Relaxed surfaces of TmNi3Zn9 (C2/m)

Miller indices refer to the conventional cell with roughly a = 5.0 Å, b = 12.3 Å, c = 6.6 Å, beta = 111.6°. A slab's termination, or an adsorbate's site, needn't be the most stable one. Unless it was free, the lattice is the bulk crystal's, which may come from another functional.

A (021) slab (6 Ni, 2 Tm and 18 Zn atoms), relaxed in RPBE with the first 12 atoms held:
26
Lattice="5.079 0 0 0.0673 8.7665 0 0 0 22.7564" pbc="T T F"
Zn 2.572 1.919 10.625
Zn 5.028 3.009 10.595
Tm 0 0 10.659
Zn 0.118 5.757 10.723
Zn 2.575 6.848 10.694
Zn 2.658 4.451 12.033
Zn 2.639 8.738 12.578
Zn 1.303 2.198 12.851
Ni 3.843 2.198 12.851
Ni 1.337 6.582 12.851
Ni 3.877 6.582 12.851
Zn 0.035 4.425 13.124
Zn 0.076 8.673 7.726
Zn 5.103 4.162 8.17
Zn 3.831 6.401 8.331
Zn 2.519 4.128 8.54
Zn 2.562 8.638 8.491
Ni 3.848 1.948 8.589
Ni 1.207 1.958 8.634
Ni 1.254 6.457 8.617
Zn 5.111 8.724 13.751
Tm 2.587 4.439 14.928
Zn 2.577 7.455 14.98
Zn 2.631 1.396 15.115
Zn 0.051 6.3 15.088
Zn 0.041 2.531 15.209

A (021) slab (6 Ni, 2 Tm and 18 Zn atoms), relaxed in RPBE with the first 13 atoms held:
26
Lattice="5.079 0 0 0.0673 8.7665 0 0 0 22.7564" pbc="T T F"
Zn 0.076 8.673 6.476
Zn 5.103 4.162 6.92
Zn 3.831 6.401 7.081
Zn 2.562 8.638 7.241
Ni 3.848 1.948 7.339
Zn 2.519 4.128 7.29
Ni 1.207 1.958 7.384
Ni 1.254 6.457 7.367
Zn 5.028 3.009 9.345
Tm 0 0 9.409
Zn 2.572 1.919 9.375
Zn 2.575 6.848 9.444
Zn 0.118 5.757 9.473
Zn 2.649 4.442 10.63
Zn 2.639 8.728 11.295
Ni 3.845 2.192 11.521
Zn 1.294 2.181 11.632
Ni 1.34 6.546 11.647
Ni 3.875 6.557 11.579
Zn 5.102 4.399 11.786
Zn 5.1 8.709 12.497
Tm 2.574 4.463 13.567
Zn 2.59 7.483 13.716
Zn 2.671 1.407 13.843
Zn 5.113 6.272 13.825
Zn 0.028 2.58 13.952

A (021) slab (6 Ni, 2 Tm and 18 Zn atoms), relaxed in RPBE with the first 13 atoms held:
26
Lattice="5.079 0 0 0.0673 8.7665 0 0 0 22.7564" pbc="T T F"
Zn 0.041 2.531 6.297
Zn 2.631 1.396 6.392
Zn 0.051 6.3 6.419
Zn 2.577 7.455 6.526
Tm 2.587 4.439 6.579
Zn 5.111 8.724 7.755
Zn 0.035 4.425 8.383
Zn 1.303 2.198 8.656
Ni 3.843 2.198 8.656
Ni 1.337 6.582 8.656
Ni 3.877 6.582 8.656
Zn 2.639 8.738 8.928
Zn 2.658 4.451 9.473
Zn 0.1 5.735 10.747
Zn 2.585 1.909 10.833
Zn 2.607 6.83 10.817
Tm 0.026 0.018 10.862
Zn 5.02 3.048 10.854
Ni 1.211 1.961 12.825
Ni 3.854 1.952 12.876
Zn 2.524 4.132 12.931
Ni 1.252 6.46 12.863
Zn 2.568 8.641 12.995
Zn 3.837 6.406 13.171
Zn 5.107 4.164 13.301
Zn 0.081 8.682 13.773

A (021) slab with S added as an adsorbate (12 Ni, 1 S, 4 Tm and 36 Zn atoms), relaxed in RPBE with the first 26 atoms held:
53
Lattice="-5.0117 8.7665 0 -10.1581 0 0 0 0 22.7564" pbc="T T F"
Zn -10.082 8.673 6.476
Zn -5.003 8.673 6.476
Zn -10.134 4.162 6.92
Zn -5.055 4.162 6.92
Zn -11.406 6.401 7.081
Zn -6.327 6.401 7.081
Zn -12.675 8.638 7.241
Zn -7.596 8.638 7.241
Ni -6.31 1.948 7.339
Ni -1.231 1.948 7.339
Zn -7.639 4.128 7.29
Zn -2.56 4.128 7.29
Ni -8.951 1.958 7.384
Ni -3.872 1.958 7.384
Ni -8.904 6.457 7.367
Ni -3.825 6.457 7.367
Zn -10.209 3.009 9.345
Zn -5.13 3.009 9.345
Tm -5.079 0 9.409
Tm 0 0 9.409
Zn -7.586 1.919 9.375
Zn -2.507 1.919 9.375
Zn -12.662 6.848 9.444
Zn -7.583 6.848 9.444
Zn -10.04 5.757 9.473
Zn -4.961 5.757 9.473
Zn -7.498 4.445 10.73
Zn -12.645 4.455 10.687
Zn -12.593 8.724 11.283
Zn -7.519 8.731 11.294
Ni -6.309 2.177 11.517
Ni -11.407 2.221 11.577
Zn -3.799 2.194 11.619
Ni -11.366 6.543 11.618
Ni -3.757 6.546 11.636
Ni -6.275 6.571 11.561
Zn -8.863 2.183 11.653
Zn -10.136 4.393 11.693
Ni -8.831 6.532 11.658
Zn -5.08 4.396 11.838
Zn -10.116 8.737 12.542
Zn -5.057 8.658 12.553
Tm -12.49 4.392 13.688
Zn -7.521 7.424 13.684
Zn -12.73 7.454 13.68
Zn -7.417 1.343 13.787
Zn -2.584 1.304 13.812
Tm -7.791 4.399 13.75
Zn -5.064 6.14 13.826
Zn -10.121 6.436 13.819
Zn -10.186 2.234 13.894
Zn -5.067 2.668 13.955
S -10.154 4.376 15.161

A (021) slab with S added as an adsorbate (12 Ni, 1 S, 4 Tm and 36 Zn atoms), relaxed in RPBE with the first 26 atoms held:
53
Lattice="-5.0117 8.7665 0 -10.1581 0 0 0 0 22.7564" pbc="T T F"
Zn -10.082 8.673 6.476
Zn -5.003 8.673 6.476
Zn -10.134 4.162 6.92
Zn -5.055 4.162 6.92
Zn -11.406 6.401 7.081
Zn -6.327 6.401 7.081
Zn -12.675 8.638 7.241
Zn -7.596 8.638 7.241
Ni -6.31 1.948 7.339
Ni -1.231 1.948 7.339
Zn -7.639 4.128 7.29
Zn -2.56 4.128 7.29
Ni -8.951 1.958 7.384
Ni -3.872 1.958 7.384
Ni -8.904 6.457 7.367
Ni -3.825 6.457 7.367
Zn -10.209 3.009 9.345
Zn -5.13 3.009 9.345
Tm -5.079 0 9.409
Tm 0 0 9.409
Zn -7.586 1.919 9.375
Zn -2.507 1.919 9.375
Zn -12.662 6.848 9.444
Zn -7.583 6.848 9.444
Zn -10.04 5.757 9.473
Zn -4.961 5.757 9.473
Zn -12.569 4.447 10.591
Zn -7.545 4.464 10.736
Zn -2.522 -0.001 11.305
Zn -12.601 8.748 11.337
Zn -3.812 2.217 11.546
Ni -11.366 6.567 11.544
Ni -6.284 6.611 11.537
Ni -11.389 2.23 11.619
Zn -8.879 2.185 11.64
Ni -6.366 2.248 11.622
Ni -13.901 6.563 11.64
Ni -8.838 6.604 11.605
Zn -5.085 4.437 11.792
Zn -10.111 4.426 11.857
Zn -5.074 8.689 12.49
Zn -5.105 0.008 12.558
Tm -12.711 4.483 13.52
Zn -12.634 7.45 13.72
Zn -7.564 7.451 13.702
Zn -2.605 1.366 13.84
Tm -7.577 4.377 13.757
Zn -5.074 6.279 13.826
Zn -10.127 6.352 13.777
Zn -7.29 1.266 13.879
Zn -10.376 2.458 13.944
Zn -4.952 2.642 13.884
S -8.573 2.62 15.396

A (021) slab (12 Ni, 4 Tm and 36 Zn atoms), relaxed in RPBE with the first 26 atoms held:
52
Lattice="-5.0117 8.7665 0 -10.1581 0 0 0 0 22.7564" pbc="T T F"
Zn -10.082 8.673 6.476
Zn -5.003 8.673 6.476
Zn -10.134 4.162 6.92
Zn -5.055 4.162 6.92
Zn -11.406 6.401 7.081
Zn -6.327 6.401 7.081
Zn -12.675 8.638 7.241
Zn -7.596 8.638 7.241
Ni -6.31 1.948 7.339
Ni -1.231 1.948 7.339
Zn -7.639 4.128 7.29
Zn -2.56 4.128 7.29
Ni -8.951 1.958 7.384
Ni -3.872 1.958 7.384
Ni -8.904 6.457 7.367
Ni -3.825 6.457 7.367
Zn -10.209 3.009 9.345
Zn -5.13 3.009 9.345
Tm -5.079 0 9.409
Tm 0 0 9.409
Zn -7.586 1.919 9.375
Zn -2.507 1.919 9.375
Zn -12.662 6.848 9.444
Zn -7.583 6.848 9.444
Zn -10.04 5.757 9.473
Zn -4.961 5.757 9.473
Zn -12.581 4.445 10.619
Zn -7.51 4.446 10.626
Zn -12.594 8.728 11.307
Zn -7.515 8.731 11.31
Ni -11.394 2.202 11.519
Ni -6.314 2.201 11.519
Zn -8.866 2.179 11.627
Zn -3.788 2.181 11.629
Ni -13.895 6.545 11.648
Ni -11.358 6.557 11.581
Ni -8.817 6.551 11.645
Ni -6.279 6.56 11.578
Zn -10.127 4.402 11.804
Zn -5.054 4.402 11.796
Zn -10.137 8.715 12.54
Zn -5.055 8.71 12.541
Tm -12.663 4.461 13.566
Tm -7.578 4.458 13.574
Zn -12.644 7.486 13.723
Zn -7.558 7.484 13.725
Zn -7.489 1.393 13.829
Zn -2.42 1.394 13.832
Zn -10.12 6.265 13.835
Zn -5.045 6.257 13.838
Zn -10.131 2.576 13.942
Zn -5.049 2.582 13.955
